Relaxed point defects in SnGeO4 (Cmmm)

Each is one defect in a periodic cell, named by the atoms that it adds and removes. Nearby atoms may have rearranged, and its site needn't be the most stable one. Unless it was free, the lattice is the bulk crystal's, which may come from another functional.

O in place of one Sn atom (Ge13O53Sn12, charge +1, atomic moments summing to 0.8 μB), loosely relaxed in r2SCAN:
78
Lattice="-6.4285 6.5439 3.0433 3.2143 3.2719 9.1299 3.2143 9.8159 0" pbc="T T T"
O 1.878 9.895 1.176
O -1.852 3.218 1.503
O -1.336 6.535 1.488
O 1.329 6.522 1.491
Ge -0.189 9.832 1.487
Ge 0.01 3.298 1.597
O 0.059 8.635 2.946
Sn 3.367 9.799 2.916
O -3.098 5.318 3.036
Sn -0.03 6.552 3.023
O -3.137 7.741 3.035
O 3.173 7.739 2.981
O 0.035 11.01 2.964
O -3.219 11.836 3.034
Sn 0.053 13.098 3.037
O -3.298 14.219 3.027
O 0.031 2.056 3.054
O 0.016 4.473 3.087
Sn -3.274 9.768 3.077
O 1.932 9.835 4.436
O -5.036 6.493 4.468
Ge -3.237 6.525 4.541
O 1.315 6.532 4.544
Ge 3.17 6.532 4.529
Ge 0.034 9.823 4.524
O -1.34 13.071 4.516
Ge 0.054 3.262 4.616
O -1.335 6.557 4.567
O -4.549 9.839 4.626
O -1.855 9.811 4.552
Ge -3.215 13.029 4.557
O 1.377 13.048 4.59
O 1.936 3.269 4.678
O 0.055 8.624 6.046
Sn 3.214 9.821 6.029
O 0.034 11.022 6.042
Sn -0.013 6.56 6.079
O -3.2 7.742 6.1
O 3.186 7.747 6.052
Sn -3.183 9.791 6.129
O -3.222 11.866 6.082
Sn -0.042 13.092 6.057
O 0.038 15.144 6.098
O 0.032 4.463 6.161
O 3.284 11.903 6.17
O 1.327 6.506 7.609
O -1.333 6.569 7.614
Ge 3.182 6.573 7.551
O -1.833 9.813 7.615
Ge 0.029 9.825 7.582
O 1.9 9.818 7.563
O 4.554 9.792 7.592
O -1.398 13.09 7.569
O 1.238 13.07 7.608
Ge 3.038 13.102 7.643
O -1.853 16.354 7.592
Ge 0.013 16.36 7.599
O 5.099 13.173 7.959
O 3.347 5.456 9.142
Sn -0.005 6.587 9.135
O 3.209 7.728 9.137
O 0.055 8.618 9.091
Sn 3.204 9.806 9.099
O 0.01 11.023 9.096
O -3.235 11.869 9.144
O 3.15 11.897 9.124
Sn -0.111 13.071 9.116
O 5.782 13.352 9.131
O 3.099 14.309 9.128
O 0.005 15.144 9.111
Sn -3.056 9.802 9.243
O -0.014 17.562 9.164
O 1.225 13.085 10.641
Ge 0.016 16.307 10.622
O -1.82 9.766 10.736
Ge -0.025 9.807 10.654
O -1.386 13.114 10.658
O 1.887 16.365 10.67

O in place of one Sn atom (Ge13O53Sn12, charge -1, atomic moments summing to 0.9 μB), loosely relaxed in r2SCAN:
78
Lattice="-6.4285 6.5439 3.0433 3.2143 3.2719 9.1299 3.2143 9.8159 0" pbc="T T T"
O -1.837 3.217 1.539
O -1.313 6.512 1.48
O 1.307 6.464 1.525
Ge -0.032 9.83 1.54
O 1.762 9.815 1.576
Ge 0.009 3.327 1.656
Sn 3.276 9.797 2.868
O -3.092 5.32 3.045
Sn -0.031 6.57 3.044
O -3.108 7.736 3.031
O 3.189 7.719 2.997
O -3.211 11.786 3.042
O -3.274 14.203 3.02
O 0.038 2.085 3.091
O 0.023 4.493 3.115
O -0.041 8.617 3.059
Sn -3.204 9.765 3.063
O -0.066 11.034 3.071
Sn 0.005 13.101 3.057
O -5.023 6.58 4.508
O 1.909 9.844 4.489
Ge -3.225 13.109 4.485
Ge 0.045 3.265 4.638
Ge -3.258 6.535 4.564
O -1.349 6.539 4.581
O 1.32 6.53 4.558
O -4.578 9.743 4.58
O -1.875 9.792 4.603
Ge 0.02 9.833 4.564
O -1.331 13.081 4.567
O 1.376 13.055 4.593
O 1.927 3.283 4.669
O 3.204 7.741 6.023
Sn 3.223 9.819 6.023
Sn -0.024 6.562 6.087
O -3.172 7.751 6.138
O 0.046 8.623 6.073
Sn -3.216 9.799 6.128
O 0.038 11.023 6.083
O -3.225 11.863 6.059
Sn -0.01 13.097 6.082
O 0.044 15.147 6.118
O 0.011 4.474 6.15
O 3.308 11.904 6.178
Ge 3.203 6.559 7.489
Ge -3.233 13.064 7.538
O 1.34 6.545 7.581
O -1.33 6.559 7.633
O 4.537 9.701 7.566
O -1.831 9.81 7.608
Ge 0.039 9.821 7.6
O 1.915 9.79 7.577
O -1.356 13.086 7.591
O 1.305 13.083 7.615
O -1.877 16.35 7.561
Ge -0.005 16.358 7.622
O 1.963 3.571 7.718
Ge 3.136 13.108 7.674
O 2.784 3.828 8.881
O 3.069 5.213 8.995
Sn 0.023 6.559 9.138
O 3.216 7.609 9.138
O 0.083 8.6 9.091
Sn 3.251 9.793 9.099
O 0.062 11.025 9.09
O -3.201 11.879 9.083
O 3.217 11.885 9.102
Sn -0.039 13.085 9.131
O 3.164 14.306 9.139
O 0.01 15.153 9.139
Sn -3.056 9.789 9.227
O -0.031 17.552 9.165
O 1.324 13.062 10.635
O 1.908 16.348 10.649
O -1.754 9.776 10.658
Ge 0.014 9.804 10.653
O -1.367 13.033 10.662
Ge 0.009 16.366 10.703

O in place of one Sn atom (Ge13O53Sn12, charge -3, atomic moments summing to 0.9 μB), loosely relaxed in r2SCAN:
78
Lattice="-6.4285 6.5439 3.0433 3.2143 3.2719 9.1299 3.2143 9.8159 0" pbc="T T T"
O -1.86 3.249 1.531
Ge 0.035 3.26 1.521
O -1.332 6.531 1.507
O 1.309 6.534 1.543
Ge 0.015 9.813 1.536
O 1.773 9.825 1.461
Sn 3.207 9.808 2.793
O 3.206 7.725 3.023
O -3.243 14.208 3.035
O 0.036 2.081 3.056
O 0.021 4.469 3.076
O -3.08 5.319 3.064
Sn -0.034 6.538 3.055
O -3.1 7.743 3.062
O -0.06 8.594 3.081
Sn -3.203 9.773 3.095
O -0.05 11.032 3.081
O -3.225 11.804 3.055
Sn 0.007 13.1 3.05
O -5.004 6.534 4.528
O 1.889 9.797 4.475
Ge -3.236 13.121 4.506
Ge 0.033 3.246 4.582
Ge -3.252 6.534 4.579
O -1.338 6.527 4.606
O 1.33 6.52 4.574
O -1.863 9.805 4.629
Ge 0.015 9.815 4.562
O -4.514 9.858 4.64
O -1.343 13.071 4.557
O 1.35 13.083 4.579
O 1.928 3.274 4.7
Sn 3.214 9.786 5.998
O 0.008 4.449 6.133
Sn 0.003 6.536 6.109
O 3.217 7.73 6.078
O -3.158 7.76 6.147
O 0.036 8.608 6.088
O 0.02 11.016 6.084
O -3.205 11.883 6.105
O 3.14 11.858 6.065
Sn -0.043 13.088 6.066
O 0.056 15.139 6.132
Sn -3.203 9.818 6.169
O -1.89 16.355 7.532
O -1.327 6.548 7.627
O 1.363 6.561 7.606
O -1.83 9.823 7.648
Ge 0.04 9.81 7.614
O 1.902 9.825 7.557
O 4.536 9.814 7.551
O 4.927 12.696 7.598
Ge 3.074 13.043 7.626
Ge -3.218 13.08 7.599
O -1.342 13.091 7.618
O 1.263 13.072 7.589
Ge -0.018 16.366 7.623
Ge 3.252 6.541 7.667
O 2.24 4.108 8.045
Sn 0.029 6.523 9.129
O 3.223 7.825 9.136
O 0.085 8.589 9.09
Sn 3.233 9.842 9.101
O 0.054 11.029 9.108
O -3.176 11.892 9.138
O 3.057 11.865 9.137
O 3.102 14.272 9.083
O -0.003 15.162 9.138
O 0.02 17.555 9.145
O 3.362 5.468 9.177
Sn -0.002 13.094 9.155
Sn -3.049 9.814 9.301
O 1.903 16.33 10.645
O -1.748 9.738 10.717
Ge 0.007 9.797 10.67
O -1.307 13.115 10.664
O 1.343 13.098 10.675
Ge 0.002 16.387 10.706

Ge in place of one O atom (Ge14O51Sn13, charge +2), loosely relaxed in r2SCAN:
78
Lattice="-6.4285 6.5439 3.0433 3.2143 3.2719 9.1299 3.2143 9.8159 0" pbc="T T T"
O -1.884 3.184 1.488
Ge -0.017 3.261 1.52
O -1.358 6.437 1.536
O 1.323 6.508 1.477
Ge -0.081 9.78 1.504
O 1.779 9.854 1.548
O -3.139 7.89 2.785
O -3.329 5.225 2.908
O 0.026 2.047 3.03
O -0.015 4.43 3.043
Sn 0.05 6.485 3.011
O -0.016 8.559 3.024
Sn 3.161 9.811 3.028
Sn -3.282 9.941 2.994
Sn 0.023 12.975 3.004
O -3.256 14.306 3.038
O 3.165 7.746 3.059
O -0.157 10.949 3.129
O -3.131 11.936 3.115
O 1.384 6.465 4.541
Ge -0.011 3.243 4.583
O 1.845 3.35 4.621
O -1.214 6.55 4.572
Ge -2.751 7.461 4.565
O -2.003 9.378 4.569
Ge 0.012 9.7 4.56
O -4.544 9.769 4.578
O 1.859 9.808 4.563
O 1.318 13.035 4.552
Ge -3.272 13.151 4.563
O -1.312 13.463 4.564
Ge -0.968 15.499 4.563
O -0.138 10.944 6
O -3.126 11.928 6.003
O -0.063 4.435 6.092
Sn 0.096 6.474 6.108
O 3.181 7.737 6.081
O -0.004 8.555 6.093
Sn 3.225 9.795 6.079
O 3.201 11.858 6.085
Sn 0.031 12.974 6.11
Sn -3.273 9.936 6.159
O -0.121 15.04 6.218
O -3.16 7.886 6.342
O -1.344 6.465 7.57
Ge 3.209 6.535 7.613
Ge -0.034 9.774 7.597
O 1.839 9.806 7.568
O 4.539 9.78 7.632
O -1.89 9.899 7.628
O -1.35 13.004 7.602
O 1.329 13.002 7.621
Ge -3.193 13.088 7.64
Ge 3.192 13.056 7.612
O 5.056 13.078 7.606
O -1.895 16.376 7.588
O 1.353 6.504 7.659
Ge -0.008 16.333 7.658
Sn -0.059 6.508 9.119
O 3.217 7.718 9.14
O -0.055 8.579 9.102
Sn 3.143 9.792 9.115
O 0.012 10.985 9.109
O 3.179 11.851 9.139
Sn -0.022 13.055 9.121
O 3.186 14.255 9.113
O -0.039 15.141 9.137
O 3.278 5.319 9.163
Sn -3.208 9.8 9.16
O -3.22 11.88 9.16
Sn 6.324 13.1 9.153
O 0.005 17.55 9.159
Ge -0.025 9.788 10.597
O -1.372 13.169 10.62
O 1.303 13.172 10.637
Ge -0.017 16.363 10.642
O -1.907 9.828 10.699
O 1.849 16.273 10.657

Ge in place of one O atom (Ge14O51Sn13, charge +4), loosely relaxed in r2SCAN:
78
Lattice="-6.4285 6.5439 3.0433 3.2143 3.2719 9.1299 3.2143 9.8159 0" pbc="T T T"
O 1.822 9.883 1.432
O -1.854 3.256 1.463
O 1.253 6.39 1.503
O -1.315 6.542 1.513
Ge -0.073 9.735 1.549
Ge 0.037 3.426 1.658
O 3.131 7.75 2.947
Sn 3.191 9.835 2.948
O -0.045 2.112 3.045
O -3.127 5.317 3.05
O -3.136 7.746 3.044
O -0.019 8.604 3.036
O -0.083 10.966 3.034
O -3.223 11.837 3.03
O -3.572 14.19 3.025
O -0.042 4.523 3.117
Sn -0.003 6.581 3.063
Sn -3.224 9.799 3.052
Sn 0.171 12.919 3.054
Sn -1.907 15.129 3.054
O -1.394 13.333 4.421
O -5.013 6.613 4.535
Ge 3.185 6.577 4.512
O 1.837 9.859 4.486
Ge 0.028 3.294 4.619
O 1.881 3.308 4.608
O 1.335 6.548 4.568
O -1.301 6.582 4.603
O -4.576 9.766 4.579
O -1.903 9.794 4.58
Ge -0.03 9.805 4.583
Ge -3.341 12.975 4.57
O 1.353 13.083 4.622
Ge -3.105 6.681 4.68
O 3.167 7.809 6.001
Sn 3.143 9.869 6.016
O -0.062 11.082 6.046
O -0.011 4.494 6.108
O 3.195 5.394 6.088
Sn 0.026 6.555 6.126
O -3.207 7.807 6.149
O -0.006 8.639 6.097
Sn -3.201 9.839 6.135
O -3.195 11.886 6.068
O 3.239 11.901 6.099
Sn -0.051 13.17 6.072
O 0.013 15.222 6.103
Ge 3.207 6.712 7.459
O -1.366 6.59 7.631
O 4.452 9.671 7.558
O 1.84 9.845 7.571
Ge -0.035 9.887 7.56
Ge 3.139 13.065 7.566
O -1.384 13.16 7.578
O 1.304 13.168 7.605
O -1.915 16.38 7.56
Ge -0.046 16.41 7.632
O 1.342 6.529 7.676
O -1.896 9.856 7.676
O 5.042 13.176 7.714
Ge 2.144 4.511 9.143
O 3.21 7.634 9.13
O 0.034 8.726 9.121
Sn 3.169 9.824 9.087
O 0.022 11.102 9.078
O 3.147 11.918 9.115
Sn -0.053 13.127 9.109
O 0.018 15.174 9.131
Sn -0.117 6.74 9.161
Sn -3.242 9.862 9.224
O 3.375 14.399 9.167
O -0.064 17.58 9.201
Ge 0.094 9.988 10.555
O 1.299 13.127 10.623
Ge -0.148 16.263 10.622
O -1.802 9.871 10.684
O -1.389 13.047 10.666
O 1.826 16.601 10.796

Ge in place of one O atom (Ge14O51Sn13, charge +6), loosely relaxed in r2SCAN:
78
Lattice="-6.4285 6.5439 3.0433 3.2143 3.2719 9.1299 3.2143 9.8159 0" pbc="T T T"
O -1.761 2.967 1.289
O 1.818 10.088 1.365
O 1.255 6.328 1.507
O -1.294 6.596 1.511
Ge -0.125 9.719 1.576
Ge 0.137 3.498 1.706
O 3.092 7.771 2.915
Sn 3.198 9.863 2.917
O 0.015 2.144 3.038
O -3.093 5.263 2.967
O 0.071 8.613 3.032
O -0.137 10.964 3.027
O -3.209 11.828 3.025
Sn 0.228 12.898 3.025
O -3.579 14.192 3.017
O -0.122 4.547 3.131
Sn -0.002 6.602 3.066
O -3.137 7.729 3.067
Sn -3.188 9.793 3.072
Sn -1.894 15.119 3.073
O -1.385 13.343 4.393
O -5.003 6.633 4.521
Ge 3.188 6.579 4.484
O 1.847 9.923 4.459
Ge 0.046 3.292 4.625
O 1.897 3.371 4.625
O 1.343 6.491 4.572
O -1.288 6.615 4.612
O -1.866 9.724 4.599
O -4.519 9.789 4.606
Ge -0.006 9.806 4.601
Ge -3.336 12.973 4.554
O 1.368 13.025 4.618
Ge -3.091 6.714 4.709
O 3.074 7.82 5.998
Sn 3.131 9.873 6.005
O -0.082 11.066 6.047
Sn -0.09 13.173 6.034
O -0.052 4.482 6.121
Sn 0.051 6.524 6.124
O 0.089 8.607 6.134
O -3.148 11.896 6.059
O 3.317 11.897 6.104
O 0.023 15.227 6.092
O -3.24 7.819 6.175
Sn -3.147 9.847 6.171
Ge 3.297 6.751 7.416
O 4.439 9.612 7.549
Ge 3.066 13.019 7.536
O -1.368 6.62 7.569
Ge -0.011 9.906 7.568
O 1.862 9.905 7.581
O 1.259 13.09 7.564
O -1.394 13.224 7.574
O -1.932 16.359 7.558
Ge -0.083 16.405 7.624
O -1.865 9.807 7.712
O 1.824 3.514 7.773
O 1.474 6.213 7.867
Ge 1.636 4.704 9.114
O 3.242 7.585 9.137
O 0.138 8.725 9.125
Sn 3.187 9.842 9.092
O 0.002 11.093 9.087
O 3.187 11.944 9.114
O -3.175 11.957 9.126
Sn -0.053 13.118 9.096
O 0.057 15.177 9.126
Sn -0.307 6.834 9.172
O 3.054 14.427 9.165
O -0.047 17.582 9.222
Sn -3.23 9.887 9.253
Ge 0.108 9.994 10.576
O 1.277 13.04 10.626
Ge -0.173 16.251 10.631
O -1.787 9.853 10.693
O -1.354 13.046 10.678
O 1.829 16.582 10.84

Ge in place of one O atom (Ge14O51Sn13, charge -2), loosely relaxed in r2SCAN:
78
Lattice="-6.4285 6.5439 3.0433 3.2143 3.2719 9.1299 3.2143 9.8159 0" pbc="T T T"
O -1.868 3.155 1.519
Ge -0.013 3.297 1.525
O 1.319 6.5 1.52
O -1.304 6.589 1.483
Ge -0.03 9.823 1.504
O 1.767 9.857 1.518
O -3.098 5.238 2.714
O -3.089 7.823 2.889
O -0.009 4.512 3.038
Sn 0.004 6.563 3.031
O -0.032 8.604 3.047
Sn -3.222 9.83 3.015
Sn 3.255 9.872 3.006
Sn -0.02 13.069 3.045
O -3.364 14.167 3.014
O -0.035 2.146 3.083
O 3.092 7.644 3.103
O -0.042 11.003 3.053
O -3.276 11.819 3.065
Ge -0.002 9.814 4.544
O 1.88 9.823 4.519
Ge -1.517 15.378 4.492
Ge -0.024 3.305 4.579
O 1.859 3.294 4.591
O 1.29 6.498 4.594
Ge 3.168 6.512 4.591
O -1.309 6.571 4.58
Ge -3.054 6.996 4.602
O -4.555 9.708 4.571
O -1.901 9.702 4.568
O -1.376 12.709 4.581
Ge -3.252 13.039 4.582
O 1.298 13.147 4.575
O -0.032 4.484 6.103
O 3.166 5.336 6.097
Sn -0.006 6.542 6.13
O 3.183 7.743 6.083
O 0.011 8.608 6.065
Sn 3.186 9.82 6.061
Sn -3.223 9.854 6.112
O 0.021 11.001 6.064
O -3.293 11.84 6.099
O 3.202 11.899 6.077
Sn -0.036 13.098 6.101
O -3.094 7.841 6.271
O 0.152 15.068 6.427
O 1.341 6.551 7.624
Ge 3.208 6.565 7.602
Ge 0.004 9.816 7.568
O 1.877 9.805 7.585
O 4.518 9.759 7.577
O -1.866 9.883 7.612
O -1.38 13.008 7.621
O 1.334 12.954 7.607
Ge 3.198 13.078 7.608
O 5.085 13.096 7.614
O -1.311 6.614 7.666
Ge 0.008 16.317 7.722
O -1.848 16.41 7.698
O 0.033 8.604 9.047
Sn 3.21 3.342 9.137
O 3.207 5.409 9.106
O 3.217 7.773 9.142
Sn -3.214 9.797 9.138
Sn 3.225 9.834 9.108
O 0.052 11.01 9.082
O 3.211 11.88 9.107
Sn -0.002 13.06 9.11
O 3.161 14.296 9.081
Sn 0.008 6.546 9.159
O 0.001 15.117 9.208
O 0.027 17.547 9.194
Ge 0.017 9.782 10.555
O -1.84 9.894 10.551
O -1.35 13.087 10.625
O 1.337 13.12 10.625
Ge -0.031 16.311 10.683
O 1.854 16.274 10.666

Ge in place of one O atom (Ge14O51Sn13, charge +3, atomic moments summing to 0.8 μB), loosely relaxed in r2SCAN:
78
Lattice="-6.4285 6.5439 3.0433 3.2143 3.2719 9.1299 3.2143 9.8159 0" pbc="T T T"
O -1.884 3.193 1.483
Ge -0.021 3.27 1.517
O 1.319 6.507 1.472
Ge -0.078 9.77 1.512
O -1.374 6.471 1.551
O 1.81 9.849 1.553
O -3.225 7.864 2.864
O 0.038 2.046 3.022
O -0.021 4.43 3.046
O -3.295 5.243 2.964
Sn 0.059 6.479 3.008
O 3.18 7.769 3.043
O -0.007 8.553 3.036
Sn -3.299 9.967 2.995
Sn 0.037 12.964 3
Sn 3.144 9.829 3.06
O -0.143 10.939 3.119
O -3.122 11.955 3.109
O -3.234 14.335 3.054
O 1.388 6.469 4.537
O 1.324 13.009 4.547
Ge -0.01 3.242 4.585
O 1.844 3.34 4.618
O -1.228 6.52 4.569
Ge -2.668 7.533 4.567
O -2 9.389 4.566
Ge 0.024 9.702 4.567
O -4.55 9.805 4.575
O 1.862 9.814 4.588
Ge -3.283 13.157 4.56
O -1.308 13.441 4.564
Ge -1.021 15.401 4.564
O -0.144 10.938 6.006
O -3.126 11.947 6.008
O -0.074 4.435 6.089
Sn 0.109 6.468 6.107
O 3.179 7.74 6.084
O -0.009 8.544 6.085
Sn 3.24 9.797 6.095
O 3.2 11.857 6.085
Sn 0.051 12.96 6.109
Sn -3.292 9.958 6.151
O -0.076 15.056 6.16
O -3.236 7.859 6.267
O -1.351 6.489 7.556
Ge 3.207 6.539 7.609
Ge -0.036 9.764 7.598
O 1.835 9.81 7.571
O 4.547 9.791 7.645
O -1.898 9.85 7.604
O -1.338 13.043 7.591
O 1.331 13.004 7.63
Ge -3.184 13.099 7.639
Ge 3.189 13.055 7.611
O 5.048 13.087 7.58
O -1.886 16.348 7.585
O 1.353 6.489 7.662
Ge -0.006 16.318 7.653
Sn -0.066 6.505 9.117
O 3.209 7.723 9.136
O -0.051 8.574 9.109
Sn -3.198 9.801 9.148
Sn 3.131 9.795 9.121
O -0.017 10.98 9.117
O -3.205 11.88 9.15
O 3.195 11.855 9.145
Sn -0.024 13.05 9.126
Sn 6.292 13.12 9.125
O 3.187 14.251 9.128
O -0.02 15.138 9.14
O -0.001 17.549 9.142
O 3.285 5.321 9.167
Ge -0.034 9.778 10.602
O -1.375 13.161 10.621
Ge -0.011 16.376 10.637
O -1.91 9.803 10.706
O 1.295 13.116 10.655
O 1.855 16.309 10.665

Ge in place of one O atom (Ge14O51Sn13, charge +5, atomic moments summing to 0.7 μB), loosely relaxed in r2SCAN:
78
Lattice="-6.4285 6.5439 3.0433 3.2143 3.2719 9.1299 3.2143 9.8159 0" pbc="T T T"
O -1.805 3.088 1.385
O 1.811 9.973 1.418
O 1.253 6.358 1.507
O -1.305 6.566 1.514
Ge -0.104 9.727 1.568
Ge 0.084 3.474 1.692
O 3.109 7.762 2.929
Sn 3.2 9.851 2.941
O -0.006 2.131 3.041
O -3.11 5.293 3.005
O 0.02 8.609 3.037
O -0.118 10.965 3.035
O -3.213 11.836 3.026
Sn 0.199 12.909 3.038
O -3.574 14.193 3.019
O -0.087 4.541 3.132
Sn -0.003 6.596 3.071
O -3.138 7.74 3.055
Sn -3.209 9.798 3.062
Sn -1.899 15.129 3.063
O -1.391 13.342 4.406
O -5.008 6.624 4.531
Ge 3.185 6.578 4.493
O 1.842 9.893 4.473
Ge 0.034 3.294 4.624
O 1.887 3.345 4.615
O 1.34 6.517 4.57
O -1.294 6.605 4.612
O -4.553 9.786 4.592
O -1.887 9.757 4.59
Ge -0.018 9.807 4.595
Ge -3.339 12.976 4.561
O 1.358 13.05 4.619
Ge -3.096 6.7 4.696
O 3.119 7.818 5.993
Sn 3.139 9.873 6.007
O -0.072 11.075 6.048
O -0.041 4.486 6.112
Sn 0.045 6.537 6.129
O 0.047 8.623 6.117
O -3.169 11.892 6.061
O 3.272 11.897 6.099
Sn -0.07 13.173 6.053
O 0.023 15.227 6.098
O -3.225 7.815 6.163
Sn -3.175 9.844 6.153
Ge 3.247 6.74 7.431
Ge 3.095 13.04 7.547
O -1.361 6.61 7.608
O 4.447 9.639 7.554
Ge -0.021 9.897 7.565
O 1.855 9.871 7.576
O 1.278 13.131 7.588
O -1.391 13.195 7.574
O -1.916 16.367 7.561
Ge -0.056 16.41 7.63
O -1.878 9.833 7.69
O 5.025 13.238 7.72
O 1.394 6.354 7.756
Ge 1.904 4.581 9.123
O 3.214 7.605 9.133
O 0.082 8.729 9.125
Sn 3.179 9.835 9.091
O 0.011 11.099 9.083
O -3.202 11.949 9.129
O 3.165 11.93 9.116
Sn -0.06 13.123 9.102
O 0.042 15.176 9.129
Sn -0.182 6.779 9.166
Sn -3.232 9.873 9.23
O 3.247 14.401 9.163
O -0.063 17.582 9.211
Ge 0.1 9.992 10.566
O 1.285 13.088 10.622
Ge -0.157 16.26 10.624
O -1.799 9.868 10.689
O -1.378 13.055 10.672
O 1.834 16.593 10.807

Sn in place of one O atom (Ge13O51Sn14, charge +2), loosely relaxed in r2SCAN:
78
Lattice="-6.4285 6.5439 3.0433 3.2143 3.2719 9.1299 3.2143 9.8159 0" pbc="T T T"
Sn 3.21 9.815 0.116
Ge -0.166 9.656 1.346
O 1.335 6.497 1.444
Ge 0.118 3.384 1.475
O -1.278 6.626 1.457
O 1.645 9.826 1.51
O -1.823 3.001 1.652
O -3.015 5.39 2.846
O -3.149 7.829 2.873
O 0.325 2.137 3.031
O -0.002 4.51 3.021
Sn 0.061 6.579 2.986
O 3.189 7.697 3.026
O -0.085 8.641 3.014
Sn -3.224 9.858 3.021
Sn 1.83 11.071 3.015
Sn -0.175 13.296 3.038
O -3.213 14.256 3.045
O -0.158 11.119 3.147
O -3.115 11.889 3.054
Ge -3.014 6.72 4.368
O 1.389 12.893 4.425
O 1.367 6.5 4.54
O -1.229 6.571 4.538
O 1.771 9.813 4.53
Ge 0.131 3.377 4.584
O 1.946 3.41 4.629
O -1.928 9.702 4.565
Ge -0.121 9.684 4.638
O -4.488 9.887 4.572
Ge -3.261 13.025 4.567
O -1.331 13.345 4.648
Sn -1.882 15.711 5.604
Sn 3.25 9.783 5.947
O 3.211 7.729 6.035
O 3.277 11.884 6.006
O -0.059 4.475 6.073
Sn 0.061 6.524 6.098
O -0.007 8.556 6.11
Sn -3.175 9.788 6.149
O -0.086 10.951 6.061
O -3.175 11.844 6.051
Sn 0.096 12.96 6.088
O -3.111 7.776 6.26
O -0.009 14.991 6.375
O 1.889 9.81 7.489
O 4.548 9.77 7.545
O -1.812 16.355 7.527
O -1.256 6.521 7.632
O 1.388 6.476 7.621
Ge 3.24 6.522 7.576
Ge 0.024 9.781 7.608
O 1.375 12.95 7.608
Ge -3.194 13.039 7.598
O -1.339 13.001 7.561
Ge 3.247 13.053 7.56
O -1.833 9.806 7.666
O 5.115 13.114 7.656
Ge 0.108 16.377 7.705
Sn 3.193 9.783 9.03
O 3.217 11.818 9.026
Sn 0.066 6.478 9.143
O 3.167 7.744 9.109
O 0.098 8.57 9.113
O 0.018 11.017 9.081
O -3.171 11.875 9.145
Sn -0.049 13.108 9.074
O 3.137 14.244 9.066
O 3.294 5.363 9.176
Sn -3.151 9.814 9.207
O 0.034 15.162 9.173
O 0.004 17.571 9.175
Ge 0.042 9.844 10.542
O 1.28 13.106 10.598
O -1.343 13.16 10.637
O 1.879 16.374 10.598
O -1.837 9.793 10.721
Ge -0.021 16.367 10.652

Sn in place of one O atom (Ge13O51Sn14, charge +4), loosely relaxed in r2SCAN:
78
Lattice="-6.4285 6.5439 3.0433 3.2143 3.2719 9.1299 3.2143 9.8159 0" pbc="T T T"
O -1.855 3.24 1.433
O 1.252 6.396 1.517
O -1.318 6.547 1.517
Ge -0.067 9.746 1.54
O 1.816 9.842 1.491
Ge 0.062 3.459 1.658
O -0.051 2.12 3.046
O -3.112 5.317 3.04
O -3.143 7.747 3.046
O 3.147 7.741 2.959
O -0.04 8.611 3.04
Sn -3.21 9.8 3.047
Sn 3.194 9.82 2.973
O -0.097 10.969 3.038
O -3.228 11.844 3.031
Sn 0.196 12.914 3.05
O -3.58 14.186 3.028
O -0.05 4.532 3.123
Sn -0.01 6.592 3.072
Sn -1.883 15.083 3.058
O -1.393 13.324 4.417
O -5.036 6.608 4.521
Ge 3.188 6.569 4.514
O 1.828 9.859 4.495
Ge 0.027 3.293 4.622
O 1.876 3.305 4.594
O -1.309 6.583 4.608
O 1.339 6.553 4.565
O -4.56 9.784 4.577
O -1.901 9.792 4.583
Ge -0.033 9.798 4.584
Ge -3.347 12.973 4.579
O 1.35 13.094 4.629
Ge -3.113 6.68 4.671
O 3.166 7.82 5.995
Sn 3.13 9.882 6.02
O -0.064 11.075 6.046
O -0.01 4.5 6.106
Sn 0.037 6.552 6.117
O -3.223 7.803 6.141
O -0.004 8.636 6.106
Sn -3.198 9.834 6.135
O -3.19 11.88 6.071
O 3.22 11.906 6.097
Sn -0.057 13.165 6.076
O -0.011 15.22 6.092
Ge 3.233 6.745 7.456
O -1.375 6.586 7.603
O 4.447 9.681 7.552
O 1.837 9.842 7.58
Ge -0.031 9.884 7.568
Ge 3.143 13.08 7.573
O -1.382 13.153 7.584
O 1.303 13.163 7.596
O -1.916 16.385 7.573
Ge -0.052 16.403 7.624
O 1.347 6.513 7.693
O -1.89 9.85 7.67
O 5.038 13.124 7.655
Sn 2.299 4.595 9.139
O 3.22 7.686 9.128
O 0.015 8.715 9.131
Sn 3.173 9.844 9.095
O 0.013 11.096 9.084
O -3.23 11.941 9.132
O 3.142 11.92 9.112
Sn -0.04 13.122 9.104
O 0.021 15.171 9.127
Sn -0.161 6.727 9.155
Sn -3.243 9.847 9.2
O 3.303 14.392 9.166
O -0.044 17.568 9.189
Ge 0.091 9.984 10.562
O 1.302 13.119 10.623
Ge -0.16 16.259 10.617
O -1.821 9.866 10.698
O -1.373 13.064 10.661
O 1.821 16.597 10.809
